Relaxed point defects in Zr2N2S (P-3m1)

Each is one defect in a periodic cell, named by the atoms that it adds and removes. Nearby atoms may have rearranged, and its site needn't be the most stable one. Unless it was free, the lattice is the bulk crystal's, which may come from another functional.

One N vacancy (N23S12Zr24, charge +1), loosely relaxed in r2SCAN+rVV10:
59
Lattice="7.2191 0 -6.4213 -3.6096 6.2519 -6.4213 3.6096 6.2519 6.4213" pbc="T T T"
N 1.779 5.221 -8.761
N 5.419 5.209 -8.769
Zr 3.6 4.177 -8.318
Zr 1.767 7.284 -8.291
Zr 5.44 7.272 -8.292
S 3.605 6.305 -6.486
S 5.371 9.35 -6.486
S 1.851 9.356 -6.485
S 1.811 3.141 -6.421
S 5.406 3.141 -6.43
S 7.219 6.223 -6.405
S -0.03 6.269 -6.406
Zr 7.218 2.088 -4.637
Zr 3.626 2.099 -4.51
Zr -1.82 5.22 -4.514
Zr 1.799 5.214 -4.528
Zr 5.433 5.202 -4.508
Zr -0.016 8.325 -4.509
Zr 3.612 8.339 -4.532
Zr 7.22 8.334 -4.53
Zr 5.413 11.485 -4.508
N -0.007 4.174 -4.085
N 3.625 4.185 -4.079
N 1.803 7.296 -4.087
N 5.413 7.292 -4.088
N 3.611 10.423 -4.088
N 7.199 10.43 -4.084
N 5.489 1.094 -4.001
N 7.224 4.08 -4.001
N -1.885 7.337 -4.004
N 0 2.086 -2.356
N 1.811 5.205 -2.352
N 3.609 8.34 -2.35
N 7.22 8.351 -2.354
N 1.796 11.461 -2.353
N 3.601 2.089 -2.346
N 5.437 5.232 -2.339
N 9.025 5.22 -2.346
N 0.005 8.31 -2.341
Zr 1.796 1.04 -1.906
Zr 0.003 4.163 -1.907
Zr 3.62 4.177 -1.895
Zr 7.229 4.207 -1.868
Zr 1.818 7.284 -1.898
Zr 5.415 7.311 -1.898
Zr 9.023 7.308 -1.905
Zr -0.001 10.407 -1.899
Zr 3.593 10.417 -1.898
S 1.821 3.131 -0.01
S 3.618 6.243 0.003
S 10.819 6.24 -0.01
S 7.244 6.272 0.017
S 1.79 9.379 -0.001
Zr 1.81 5.195 1.912
Zr 5.418 5.218 1.893
Zr 3.611 8.336 1.887
N 3.615 4.148 2.344
N 1.801 7.285 2.338
N 5.425 7.299 2.338

One N vacancy (N23S12Zr24, charge -1), loosely relaxed in r2SCAN+rVV10:
59
Lattice="7.2191 0 -6.4213 -3.6096 6.2519 -6.4213 3.6096 6.2519 6.4213" pbc="T T T"
N 1.769 5.216 -8.764
N 5.392 5.196 -8.765
Zr 3.584 4.178 -8.323
Zr 1.788 7.344 -8.325
Zr 5.462 7.272 -8.297
S 3.602 6.306 -6.492
S 5.369 9.343 -6.481
S 1.849 9.353 -6.475
S 1.804 3.141 -6.418
S 5.41 3.141 -6.402
S 7.226 6.23 -6.406
S -0.03 6.273 -6.404
Zr 7.176 2.12 -4.569
Zr 3.657 2.106 -4.489
Zr -1.838 5.221 -4.506
Zr 1.784 5.213 -4.516
Zr 5.44 5.168 -4.487
Zr -0.029 8.327 -4.511
Zr 3.6 8.326 -4.523
Zr 7.21 8.327 -4.52
Zr 5.393 11.456 -4.517
N 5.498 0.991 -4.052
N -0.026 4.188 -4.081
N 3.585 4.216 -4.095
N 7.302 4.165 -4.064
N 1.795 7.298 -4.083
N 5.407 7.289 -4.088
N 3.596 10.404 -4.086
N 7.195 10.418 -4.084
N -1.894 7.324 -4.007
N 1.805 11.457 -2.35
N -0.009 2.119 -2.344
N 3.586 2.051 -2.339
N 1.828 5.207 -2.338
N 9.024 5.22 -2.333
N 5.45 5.262 -2.329
N -0.003 8.317 -2.346
N 3.601 8.336 -2.345
N 7.225 8.349 -2.342
Zr 1.782 1.04 -1.915
Zr 7.198 4.13 -1.924
Zr 0.011 4.186 -1.908
Zr 3.668 4.152 -1.922
Zr 1.814 7.28 -1.9
Zr 5.423 7.312 -1.901
Zr 9.037 7.294 -1.908
Zr -0.001 10.42 -1.902
Zr 3.596 10.421 -1.902
S 1.824 3.125 -0.005
S 3.628 6.249 0.004
S 7.24 6.262 0.016
S 1.786 9.382 -0.005
Zr 1.843 5.217 1.928
Zr 5.412 5.223 1.899
Zr 3.611 8.339 1.907
N 3.648 4.124 2.339
N 1.794 7.323 2.338
N 5.442 7.316 2.333
S 3.606 6.25 6.404

One N vacancy (N23S12Zr24, charge +2, atomic moments summing to 0.5 μB), loosely relaxed in r2SCAN+rVV10:
59
Lattice="7.2191 0 -6.4213 -3.6096 6.2519 -6.4213 3.6096 6.2519 6.4213" pbc="T T T"
N 1.757 5.223 -8.755
N 5.425 5.194 -8.768
Zr 3.591 4.177 -8.316
Zr 5.492 7.23 -8.26
Zr 1.71 7.259 -8.26
S 3.604 6.319 -6.515
S 5.358 9.34 -6.518
S 1.816 3.146 -6.42
S 5.404 3.148 -6.432
S 7.228 6.205 -6.401
S -0.051 6.271 -6.4
Zr 7.219 2.086 -4.725
Zr 3.627 2.108 -4.506
Zr -1.831 5.216 -4.51
Zr 1.8 5.211 -4.53
Zr 5.443 5.201 -4.495
Zr -0.024 8.319 -4.495
Zr 3.61 8.339 -4.534
Zr 7.223 8.333 -4.531
Zr 5.411 11.495 -4.495
N -0.009 4.178 -4.092
N 3.637 4.193 -4.079
N 1.802 7.295 -4.096
N 5.414 7.295 -4.096
N 3.611 10.424 -4.096
N 7.185 10.434 -4.084
N 5.526 1.122 -3.964
N 7.229 4.034 -3.965
N -1.927 7.354 -3.966
N 0 2.087 -2.364
N 1.818 5.202 -2.356
N 3.609 8.339 -2.354
N 7.223 8.356 -2.357
N 1.79 11.46 -2.357
N 3.587 2.087 -2.346
N 9.032 5.231 -2.345
N 5.446 5.251 -2.333
N 0.015 8.293 -2.334
Zr 1.783 1.037 -1.915
Zr 0.015 4.155 -1.916
Zr 3.624 4.182 -1.894
Zr 1.831 7.278 -1.898
Zr 5.415 7.329 -1.897
Zr 9.027 7.317 -1.915
Zr 0.002 10.401 -1.897
Zr 3.579 10.407 -1.899
Zr 7.234 4.271 -1.838
S 5.474 3.099 -0.094
S 1.827 3.129 -0.01
S 3.621 6.236 0.002
S 10.815 6.237 -0.011
S 7.259 6.288 0.023
S 1.783 9.381 0.001
Zr 1.816 5.188 1.916
Zr 5.416 5.219 1.892
Zr 3.611 8.338 1.875
N 3.615 4.135 2.343
N 1.801 7.281 2.329
N 5.428 7.298 2.33

One Zr vacancy (N24S12Zr23, charge -4), loosely relaxed in r2SCAN+rVV10:
59
Lattice="7.2191 0 -6.4213 -3.6096 6.2519 -6.4213 3.6096 6.2519 6.4213" pbc="T T T"
N 1.848 5.164 -8.758
N 5.399 5.196 -8.754
N 3.615 8.34 -8.654
Zr 1.846 7.302 -8.419
Zr 5.392 7.329 -8.414
Zr 3.637 4.129 -8.308
S 5.359 3.136 -6.466
S 0.034 6.238 -6.455
S 3.593 6.233 -6.404
S 5.444 9.376 -6.401
Zr 3.642 2.058 -4.521
Zr 1.794 5.219 -4.516
Zr 5.412 5.179 -4.529
Zr -1.796 5.252 -4.52
Zr 3.612 8.338 -4.548
Zr 7.216 8.326 -4.514
Zr -0.022 8.354 -4.528
Zr 5.443 11.478 -4.528
N 5.263 0.935 -4.071
N 0 4.155 -4.065
N 3.558 4.16 -4.074
N 7.203 4.369 -4.067
N -1.62 7.211 -4.065
N 1.81 7.306 -4.085
N 5.398 7.283 -4.087
N 3.624 10.41 -4.086
N 7.249 10.38 -4.07
N 3.61 8.339 -2.361
N 0.002 2.085 -2.33
N 3.602 2.102 -2.331
N 1.768 5.244 -2.349
N 5.345 5.196 -2.336
N 9.048 5.212 -2.329
N 7.201 8.289 -2.349
N 0.03 8.404 -2.336
N 1.857 11.477 -2.348
Zr 7.205 4.131 -1.995
Zr 1.814 1.058 -1.863
Zr -0.023 4.167 -1.866
Zr 3.559 4.161 -1.888
Zr 1.786 7.321 -1.911
Zr 5.395 7.26 -1.914
Zr 9.032 7.281 -1.866
Zr 3.646 10.424 -1.911
Zr 0.02 10.467 -1.885
S 1.838 3.17 -0.039
S 5.407 3.152 0.022
S 7.19 6.235 -0.033
S -0.002 6.288 -0.036
S 3.603 6.285 -0.004
S 1.837 9.369 -0.006
S 5.388 9.356 -0.007
S 0.025 12.456 -0.041
Zr 1.77 5.198 1.901
Zr 5.429 5.217 1.908
Zr 3.611 8.337 1.915
N 3.632 4.216 2.351
N 1.812 7.306 2.357
N 5.402 7.3 2.356

One interstitial N atom (N25S12Zr24, charge +1), loosely relaxed in r2SCAN+rVV10:
61
Lattice="7.2191 0 -6.4213 -3.6096 6.2519 -6.4213 3.6096 6.2519 6.4213" pbc="T T T"
N 1.759 5.145 -8.787
N 5.481 5.162 -8.768
N 3.686 7.669 -8.624
Zr 3.61 4.201 -8.334
Zr 1.611 7.189 -8.28
Zr 5.668 7.159 -8.224
S 5.383 9.368 -6.518
S 1.822 3.145 -6.424
S 5.443 3.147 -6.42
S -0.037 6.248 -6.415
S 3.636 6.223 -6.388
Zr 7.195 2.072 -4.659
Zr 3.611 8.332 -4.558
Zr 3.602 2.095 -4.524
Zr -1.786 5.223 -4.522
Zr 1.843 5.205 -4.531
Zr 5.445 5.226 -4.511
Zr 0.009 8.341 -4.513
Zr 7.245 8.368 -4.536
Zr 5.409 11.468 -4.534
N 5.392 1.034 -4.093
N 0.031 4.178 -4.098
N 3.669 4.173 -4.069
N 1.819 7.276 -4.094
N 5.445 7.333 -4.109
N 3.599 10.412 -4.115
N 7.233 10.461 -4.093
N 7.254 4.111 -4.018
N -1.84 7.34 -4.024
N 0.009 2.098 -2.37
N 3.524 2.088 -2.36
N 1.854 5.192 -2.352
N 3.622 8.336 -2.37
N 7.238 8.391 -2.359
N 1.802 11.456 -2.358
N 5.418 5.305 -2.345
N 9.08 5.292 -2.344
N 0.092 8.327 -2.341
N 6.65 2.505 -2.193
Zr 1.769 1.031 -1.915
Zr 0.059 4.141 -1.91
Zr 3.643 4.163 -1.903
Zr 1.872 7.27 -1.904
Zr 5.426 7.364 -1.908
Zr 9.045 7.362 -1.913
Zr 0.019 10.419 -1.898
Zr 3.582 10.393 -1.914
Zr 7.247 4.464 -1.801
S 0.006 0.013 -0.001
S 1.806 3.114 0.01
S 5.381 3.136 0.035
S 0.076 6.209 0.031
S 3.624 6.247 -0.002
S 7.23 6.338 0.007
S 1.808 9.389 -0.002
Zr 1.83 5.21 1.909
Zr 5.41 5.207 1.886
Zr 3.62 8.345 1.858
N 1.809 7.314 2.328
N 5.401 7.279 2.322
N 3.603 4.155 2.358

One interstitial N atom (N25S12Zr24, charge +3), loosely relaxed in r2SCAN+rVV10:
61
Lattice="7.2191 0 -6.4213 -3.6096 6.2519 -6.4213 3.6096 6.2519 6.4213" pbc="T T T"
N 3.075 5.324 -9.589
N 1.928 5.137 -8.863
N 3.63 8.334 -8.77
N 5.486 5.118 -8.748
Zr 5.433 7.248 -8.331
Zr 1.81 7.38 -8.317
Zr 3.848 4.017 -7.911
S 0.067 6.236 -6.48
S 5.535 3.066 -6.363
S 1.804 3.165 -6.432
S -3.589 6.243 -6.426
S 3.628 6.282 -6.422
S 7.216 6.274 -6.404
S 5.427 9.392 -6.421
Zr 5.184 11.576 -4.903
Zr 3.588 2.131 -4.495
Zr 7.242 2.05 -4.501
Zr -1.696 5.22 -4.517
Zr 1.847 5.243 -4.516
Zr 5.444 5.235 -4.507
Zr 7.197 8.327 -4.527
Zr 0.021 8.352 -4.532
Zr 3.6 8.371 -4.542
N 5.354 1.044 -4.092
N 7.22 4.146 -4.084
N 0.064 4.176 -4.08
N 3.642 4.204 -4.078
N -1.758 7.257 -4.074
N 1.825 7.326 -4.081
N 5.419 7.344 -4.071
N 3.617 10.501 -4.115
N 7.098 10.547 -3.981
N 0.012 2.074 -2.352
N 9.021 5.212 -2.355
N 3.588 8.398 -2.356
N 1.81 11.458 -2.359
N 3.625 2.125 -2.333
N 1.842 5.25 -2.339
N 5.438 5.271 -2.346
N -0.009 8.339 -2.341
N 7.25 8.416 -2.341
Zr 1.819 1.045 -1.895
Zr 0.085 4.157 -1.888
Zr 3.638 4.215 -1.885
Zr 7.221 4.175 -1.927
Zr 1.792 7.313 -1.889
Zr 5.395 7.343 -1.911
Zr 9.063 7.275 -1.936
Zr -0.004 10.417 -1.914
Zr 3.59 10.418 -1.928
S 7.149 6.344 -0.065
S 1.828 3.11 0.005
S 5.447 3.155 -0.012
S 3.615 6.303 -0.005
S 1.765 9.429 0.057
Zr 1.794 5.209 1.875
Zr 5.357 5.245 1.888
Zr 3.609 8.343 1.896
N 3.6 4.174 2.332
N 1.777 7.307 2.337
N 5.418 7.317 2.347

One interstitial N atom (N25S12Zr24, charge +2, atomic moments summing to 0.7 μB), loosely relaxed in r2SCAN+rVV10:
61
Lattice="7.2191 0 -6.4213 -3.6096 6.2519 -6.4213 3.6096 6.2519 6.4213" pbc="T T T"
N 3.124 5.405 -9.614
N 1.927 5.163 -8.861
N 5.525 5.14 -8.75
N 3.621 8.342 -8.773
Zr 5.427 7.249 -8.337
Zr 1.8 7.381 -8.331
Zr 3.778 4.06 -8.03
S 0.063 6.238 -6.48
S 5.489 3.101 -6.389
S 1.81 3.155 -6.433
S -3.596 6.246 -6.42
S 3.627 6.272 -6.432
S 7.223 6.28 -6.4
S 5.422 9.393 -6.419
Zr 5.251 11.554 -4.807
Zr 3.575 2.133 -4.514
Zr 7.225 2.058 -4.506
Zr -1.701 5.219 -4.513
Zr 1.845 5.242 -4.522
Zr 5.441 5.233 -4.516
Zr 7.208 8.333 -4.504
Zr 0.014 8.357 -4.532
Zr 3.605 8.36 -4.543
N 5.333 1.095 -4.099
N 0.069 4.171 -4.086
N 3.637 4.207 -4.078
N 7.219 4.152 -4.082
N -1.761 7.266 -4.08
N 1.817 7.325 -4.082
N 5.422 7.335 -4.067
N 3.61 10.467 -4.116
N 7.133 10.52 -3.991
N 3.597 8.387 -2.353
N 1.819 11.454 -2.352
N 0.007 2.073 -2.348
N 3.602 2.126 -2.335
N 9.029 5.21 -2.35
N 1.84 5.254 -2.34
N 5.433 5.251 -2.346
N -0.007 8.341 -2.342
N 7.24 8.37 -2.324
Zr 1.813 1.046 -1.894
Zr 0.082 4.154 -1.883
Zr 3.627 4.207 -1.887
Zr 7.225 4.178 -1.917
Zr 1.795 7.317 -1.89
Zr 5.403 7.32 -1.899
Zr 9.052 7.275 -1.911
Zr 0.003 10.415 -1.905
Zr 3.609 10.422 -1.94
S 1.823 3.115 0.01
S 5.436 3.145 -0.019
S 3.612 6.291 -0.001
S 7.171 6.31 -0.043
S 1.774 9.424 0.056
Zr 1.792 5.209 1.885
Zr 5.376 5.235 1.887
Zr 3.607 8.341 1.9
N 3.605 4.179 2.338
N 1.783 7.305 2.348
N 5.408 7.302 2.349

One interstitial N atom (N25S12Zr24, charge -2, atomic moments summing to 0.8 μB), loosely relaxed in r2SCAN+rVV10:
61
Lattice="7.2191 0 -6.4213 -3.6096 6.2519 -6.4213 3.6096 6.2519 6.4213" pbc="T T T"
N 3.612 6.252 -9.652
N 5.497 5.179 -8.768
N 1.66 5.114 -8.721
N 3.588 8.515 -8.719
Zr 3.589 4.256 -8.419
Zr 1.874 7.243 -8.36
Zr 5.312 7.286 -8.411
S 5.417 3.126 -6.441
S 0.003 6.252 -6.441
S 3.601 6.25 -6.435
S 5.417 9.378 -6.441
Zr 7.22 8.248 -4.565
Zr 0.078 8.378 -4.562
Zr 7.245 1.995 -4.463
Zr 3.582 2.103 -4.545
Zr 1.789 5.211 -4.549
Zr 5.425 5.182 -4.545
Zr -1.868 5.261 -4.522
Zr 3.628 8.346 -4.548
Zr 5.523 11.469 -4.47
N -1.654 7.389 -4.161
N 7.246 10.24 -4.163
N 5.338 1.073 -4.114
N -0.009 4.168 -4.105
N 3.601 4.173 -4.098
N 7.234 4.19 -4.1
N 1.834 7.282 -4.1
N 5.396 7.262 -4.104
N 3.596 10.41 -4.098
N 0.015 2.079 -2.363
N 3.624 2.083 -2.356
N 1.815 5.205 -2.372
N 5.394 5.22 -2.364
N 9.048 5.242 -2.358
N 0.02 8.346 -2.363
N 3.605 8.31 -2.368
N 7.211 8.314 -2.362
N 1.781 11.473 -2.361
Zr 1.826 1.04 -1.911
Zr 0.033 4.149 -1.915
Zr 3.616 4.157 -1.918
Zr 7.224 4.256 -1.896
Zr 1.79 7.286 -1.923
Zr 5.412 7.3 -1.921
Zr 9.02 7.321 -1.915
Zr -0.013 10.41 -1.913
Zr 3.538 10.377 -1.899
S 1.811 3.135 -0.035
S 5.421 3.142 -0.014
S -0.009 6.238 -0.034
S 3.613 6.252 -0.02
S 7.234 6.266 -0.005
S 1.804 9.362 -0.026
S 5.414 9.368 -0.005
Zr 1.813 5.205 1.881
Zr 5.435 5.217 1.883
Zr 3.61 8.347 1.878
N 3.619 4.194 2.328
N 1.832 7.284 2.325
N 5.41 7.298 2.333
S 3.624 6.253 6.396

One interstitial S atom (N24S13Zr24, charge -2), loosely relaxed in r2SCAN+rVV10:
61
Lattice="7.2191 0 -6.4213 -3.6096 6.2519 -6.4213 3.6096 6.2519 6.4213" pbc="T T T"
S 3.613 6.257 -9.638
N 1.636 5.089 -8.695
N 5.604 5.119 -8.7
N 3.592 8.545 -8.702
Zr 3.616 4.145 -8.352
Zr 1.78 7.293 -8.352
Zr 5.422 7.308 -8.347
S 5.418 3.125 -6.421
S 0.005 6.251 -6.425
S 3.613 6.253 -6.414
S 5.417 9.377 -6.424
Zr 3.522 2.127 -4.537
Zr 7.217 2.108 -4.498
Zr -1.775 5.209 -4.496
Zr 1.82 5.224 -4.539
Zr 5.405 5.213 -4.541
Zr 7.231 8.238 -4.536
Zr 3.622 8.326 -4.54
Zr 0.084 8.391 -4.544
Zr 5.41 11.447 -4.5
N -1.626 7.409 -4.154
N 5.226 1.129 -4.145
N 0.058 4.142 -4.097
N 3.611 4.195 -4.086
N 7.219 4.227 -4.097
N 1.834 7.288 -4.086
N 5.394 7.277 -4.085
N 7.24 10.212 -4.143
N 3.567 10.387 -4.091
N 1.841 5.235 -2.355
N 5.381 5.228 -2.355
N 3.61 8.299 -2.353
N 0.005 2.057 -2.338
N 3.557 2.11 -2.328
N 9.051 5.227 -2.34
N 7.225 8.278 -2.327
N 0.047 8.367 -2.333
N 1.782 11.467 -2.339
Zr 1.796 1.027 -1.885
Zr 0.091 4.124 -1.889
Zr 3.611 4.174 -1.904
Zr 7.213 4.268 -1.889
Zr 1.808 7.291 -1.903
Zr 5.407 7.29 -1.904
Zr 9.038 7.291 -1.884
Zr -0.006 10.428 -1.885
Zr 3.533 10.364 -1.881
S 1.811 3.139 0.01
S 5.408 3.137 -0.018
S 7.206 6.25 0.01
S 0.016 6.254 -0.015
S 3.612 6.252 -0.002
S 1.816 9.367 0.013
S 5.412 9.363 -0.012
Zr 1.818 5.214 1.9
Zr 5.417 5.213 1.9
Zr 3.612 8.33 1.901
N 3.615 4.205 2.35
N 1.842 7.276 2.352
N 5.382 7.269 2.352
S 3.613 6.25 6.409

One interstitial S atom (N24S13Zr24, charge -1, atomic moments summing to 0.8 μB), loosely relaxed in r2SCAN+rVV10:
61
Lattice="7.2191 0 -6.4213 -3.6096 6.2519 -6.4213 3.6096 6.2519 6.4213" pbc="T T T"
S 3.615 6.254 -9.636
N 1.731 5.165 -8.752
N 5.608 5.105 -8.702
N 3.596 8.555 -8.699
Zr 3.664 4.114 -8.349
Zr 5.427 7.305 -8.278
Zr 1.782 7.358 -8.344
S 5.417 3.126 -6.423
S 0.003 6.252 -6.423
S 3.609 6.264 -6.417
S 5.417 9.378 -6.423
Zr 5.408 11.451 -4.567
Zr 3.519 2.134 -4.543
Zr 7.17 2.139 -4.499
Zr -1.776 5.145 -4.503
Zr 1.815 5.229 -4.534
Zr 5.398 5.223 -4.537
Zr 7.229 8.228 -4.541
Zr 3.612 8.336 -4.541
Zr 0.036 8.362 -4.522
N 5.225 1.145 -4.145
N 0.064 4.127 -4.096
N 3.602 4.202 -4.085
N 7.212 4.238 -4.093
N -1.725 7.338 -4.095
N 1.811 7.303 -4.08
N 5.381 7.286 -4.082
N 7.238 10.201 -4.148
N 3.604 10.411 -4.095
N 5.38 5.236 -2.354
N 3.604 8.329 -2.358
N 0.012 2.05 -2.34
N 3.55 2.124 -2.329
N 1.837 5.242 -2.35
N 9.062 5.217 -2.343
N 0.012 8.345 -2.33
N 7.232 8.266 -2.333
N 1.805 11.452 -2.345
Zr 1.8 1.022 -1.891
Zr 0.095 4.117 -1.882
Zr 3.609 4.187 -1.9
Zr 7.214 4.276 -1.885
Zr 1.806 7.298 -1.898
Zr 5.402 7.296 -1.905
Zr 9.046 7.28 -1.888
Zr 0.003 10.42 -1.885
Zr 3.58 10.394 -1.902
S 1.803 3.114 0.034
S 5.391 3.138 0.001
S 0.017 6.249 -0.009
S 3.612 6.251 -0.002
S 7.207 6.254 0.005
S 1.833 9.365 -0.004
S 5.422 9.389 -0.038
S 0.006 12.492 -0.008
Zr 1.823 5.207 1.901
Zr 5.419 5.205 1.895
Zr 3.616 8.316 1.896
N 1.844 7.267 2.35
N 5.387 7.261 2.346
N 3.621 4.175 2.354

One interstitial Zr atom (N24S12Zr25, charge +4), loosely relaxed in r2SCAN+rVV10:
61
Lattice="7.2191 0 -6.4213 -3.6096 6.2519 -6.4213 3.6096 6.2519 6.4213" pbc="T T T"
Zr 3.609 6.244 -10.06
N 5.337 5.241 -8.861
N 3.615 8.254 -8.862
N 1.88 5.261 -8.848
Zr 3.59 4.031 -8.179
Zr 5.545 7.343 -8.193
Zr 1.703 7.377 -8.179
S 5.409 3.162 -6.438
S 0.041 6.244 -6.432
S -3.602 6.256 -6.414
S 3.615 6.254 -6.403
S 5.385 9.35 -6.442
Zr 7.236 2.45 -4.79
Zr -1.488 5.013 -4.795
Zr 5.087 11.288 -4.803
Zr 3.634 2.07 -4.508
Zr 1.891 5.199 -4.524
Zr 5.387 5.286 -4.526
Zr -0.02 8.329 -4.51
Zr 3.564 8.274 -4.522
Zr 7.224 8.358 -4.512
N 5.453 1.023 -4.143
N 0.107 4.106 -4.089
N 3.651 4.155 -4.071
N 7.222 4.289 -4.09
N -1.83 7.267 -4.128
N 1.781 7.266 -4.07
N 5.412 7.33 -4.074
N 3.508 10.361 -4.087
N 7.206 10.455 -4.145
N 0.003 2.094 -2.333
N 3.605 2.085 -2.339
N 1.81 5.193 -2.343
N 5.427 5.221 -2.341
N 9.017 5.206 -2.332
N 0.012 8.346 -2.339
N 3.602 8.342 -2.344
N 7.227 8.326 -2.342
N 1.817 11.463 -2.334
Zr 1.787 1.04 -1.902
Zr 7.211 4.139 -1.918
Zr -0.018 4.189 -1.917
Zr 3.622 4.188 -1.898
Zr 1.821 7.275 -1.901
Zr 5.395 7.291 -1.901
Zr 9.042 7.277 -1.904
Zr 0.011 10.442 -1.903
Zr 3.643 10.427 -1.916
S 5.417 3.132 -0.01
S 1.842 3.161 -0.008
S 0.008 6.249 -0.018
S 3.612 6.252 0.004
S 7.168 6.26 -0.014
S 1.825 9.334 -0.017
S 5.41 9.374 -0.012
Zr 5.345 5.212 1.898
Zr 1.844 5.274 1.893
Zr 3.65 8.273 1.893
N 3.589 4.164 2.354
N 1.815 7.315 2.351
N 5.433 7.281 2.352

One interstitial Zr atom (N24S12Zr25, charge +3, atomic moments summing to 0.8 μB), loosely relaxed in r2SCAN+rVV10:
61
Lattice="7.2191 0 -6.4213 -3.6096 6.2519 -6.4213 3.6096 6.2519 6.4213" pbc="T T T"
S 3.613 6.255 -12.827
Zr 3.603 6.239 -9.931
N 3.606 8.266 -8.852
N 5.345 5.227 -8.837
N 1.875 5.253 -8.808
Zr 3.593 3.997 -8.172
Zr 1.669 7.39 -8.184
Zr 5.549 7.352 -8.213
S 5.39 9.353 -6.454
S 5.412 3.147 -6.438
S 0.033 6.243 -6.441
S 3.617 6.255 -6.406
Zr 7.239 2.404 -4.765
Zr -1.532 5.041 -4.772
Zr 5.174 11.337 -4.773
Zr 3.629 2.068 -4.52
Zr 1.879 5.208 -4.535
Zr 5.39 5.277 -4.533
Zr -0.021 8.328 -4.519
Zr 3.576 8.293 -4.526
Zr 7.227 8.357 -4.523
N 5.431 1.045 -4.119
N 0.098 4.122 -4.094
N 3.64 4.157 -4.084
N 7.227 4.275 -4.098
N -1.81 7.276 -4.135
N 1.791 7.276 -4.082
N 5.411 7.321 -4.079
N 3.539 10.379 -4.088
N 7.222 10.428 -4.117
N 1.807 5.206 -2.355
N 5.421 5.209 -2.354
N 3.609 8.342 -2.351
N -0.006 2.095 -2.338
N 3.569 2.095 -2.341
N 9.022 5.201 -2.343
N 7.22 8.296 -2.341
N 0.033 8.357 -2.346
N 1.817 11.464 -2.339
Zr 1.775 1.039 -1.905
Zr 7.211 4.139 -1.919
Zr -0.021 4.189 -1.92
Zr 3.607 4.193 -1.908
Zr 1.829 7.284 -1.909
Zr 5.393 7.277 -1.903
Zr 9.037 7.265 -1.908
Zr 0.017 10.439 -1.91
Zr 3.651 10.431 -1.928
S 5.413 3.135 -0.021
S 1.831 3.168 -0.015
S 7.172 6.249 -0.024
S 0.011 6.252 -0.025
S 3.612 6.252 -0.005
S 1.824 9.344 -0.015
S 5.407 9.363 -0.016
Zr 5.369 5.208 1.895
Zr 1.844 5.263 1.884
Zr 3.643 8.284 1.891
N 3.599 4.17 2.344
N 1.816 7.307 2.343
N 5.421 7.278 2.347

N in place of one Zr atom (N25S12Zr23, charge +1), loosely relaxed in r2SCAN+rVV10:
60
Lattice="7.2191 0 -6.4213 -3.6096 6.2519 -6.4213 3.6096 6.2519 6.4213" pbc="T T T"
N 5.414 5.347 -8.839
N 3.605 8.314 -8.814
N 1.805 5.162 -8.743
Zr 1.711 7.254 -8.427
Zr 3.625 4.156 -8.314
Zr 5.461 7.284 -8.153
S 5.381 3.18 -6.483
S 1.825 9.364 -6.455
S 7.221 6.168 -6.364
S -0.099 6.307 -6.357
S 3.584 6.269 -6.438
S 5.426 9.358 -6.412
Zr 5.359 5.136 -4.572
Zr 1.747 5.224 -4.553
Zr 0.002 8.421 -4.588
Zr 3.619 2.073 -4.546
Zr -1.893 5.233 -4.542
Zr 3.605 8.325 -4.541
Zr 7.228 8.294 -4.521
Zr 5.42 11.495 -4.522
N 5.266 0.963 -4.055
N -0.087 4.18 -4.108
N 3.583 4.212 -4.108
N 5.4 7.226 -4.113
N 1.771 7.323 -4.116
N 3.622 10.402 -4.094
N 7.255 10.393 -4.076
N 7.548 3.645 -3.991
N -2.093 7.78 -4.006
N 7.791 2.389 -3.622
N -0.022 2.098 -2.374
N 3.56 2.115 -2.366
N 5.526 5.13 -2.449
N 1.763 5.223 -2.397
N 8.985 5.182 -2.39
N -0.043 8.304 -2.379
N 3.613 8.302 -2.377
N 7.207 8.313 -2.368
N 1.827 11.463 -2.354
Zr 1.764 1.062 -1.894
Zr -0.023 4.164 -1.92
Zr 3.586 4.165 -1.92
Zr 1.798 7.286 -1.945
Zr 5.424 7.259 -1.947
Zr 9.035 7.289 -1.897
Zr 0.019 10.447 -1.88
Zr 3.611 10.379 -1.914
Zr 7.237 4.21 -1.752
S 1.89 3.204 -0.113
S 3.635 6.245 -0.052
S -0.022 12.447 -0.052
S 7.209 6.249 -0.034
S 1.776 9.352 -0.033
S 5.387 9.376 -0.02
Zr 1.894 5.16 1.832
Zr 5.465 5.234 1.898
Zr 3.602 8.337 1.871
N 3.654 4.187 2.335
N 1.816 7.249 2.317
N 5.398 7.297 2.329

N in place of one Zr atom (N25S12Zr23, charge -1), loosely relaxed in r2SCAN+rVV10:
60
Lattice="7.2191 0 -6.4213 -3.6096 6.2519 -6.4213 3.6096 6.2519 6.4213" pbc="T T T"
N 3.606 8.461 -8.95
N 1.833 5.162 -8.766
N 5.426 5.175 -8.769
Zr 1.75 7.257 -8.429
Zr 5.463 7.262 -8.439
Zr 3.639 4.133 -8.319
S 5.354 3.143 -6.463
S 0.027 6.248 -6.479
S 3.613 6.31 -6.506
S 5.406 9.34 -6.454
S 7.222 6.203 -6.385
Zr 5.372 5.178 -4.558
Zr 3.613 8.333 -4.551
Zr 3.62 2.078 -4.524
Zr -1.798 5.214 -4.543
Zr 1.778 5.226 -4.534
Zr -0.016 8.327 -4.541
Zr 7.232 8.315 -4.533
Zr 5.439 11.47 -4.529
N 5.234 0.939 -4.053
N 0.011 4.146 -4.086
N 3.594 4.219 -4.099
N -1.617 7.189 -4.06
N 5.402 7.249 -4.113
N 1.815 7.302 -4.104
N 3.622 10.407 -4.102
N 7.238 10.373 -4.089
N 7.22 2.63 -3.855
N 7.201 3.955 -3.915
N 1.778 5.234 -2.361
N 5.438 5.193 -2.377
N 8.967 5.183 -2.377
N 3.623 8.329 -2.373
N 7.217 8.287 -2.372
N 1.832 11.456 -2.352
N -0.007 2.075 -2.348
N 3.572 2.132 -2.346
N 0.039 8.369 -2.332
Zr 1.79 1.046 -1.866
Zr -0.002 4.141 -1.877
Zr 3.575 4.18 -1.888
Zr 1.817 7.305 -1.919
Zr 5.412 7.286 -1.93
Zr 9.042 7.289 -1.878
Zr 0.005 10.449 -1.882
Zr 3.631 10.41 -1.915
Zr 7.204 4.282 -1.695
S -0.013 12.438 -0.06
S 5.427 3.12 -0.022
S 1.861 3.172 -0.035
S 3.623 6.255 -0.016
S 7.193 6.287 -0.011
S 1.819 9.347 -0.013
S 5.4 9.362 -0.018
Zr 1.842 5.179 1.876
Zr 5.436 5.223 1.919
Zr 3.618 8.329 1.891
N 3.613 4.209 2.345
N 1.825 7.25 2.335
N 5.404 7.292 2.352
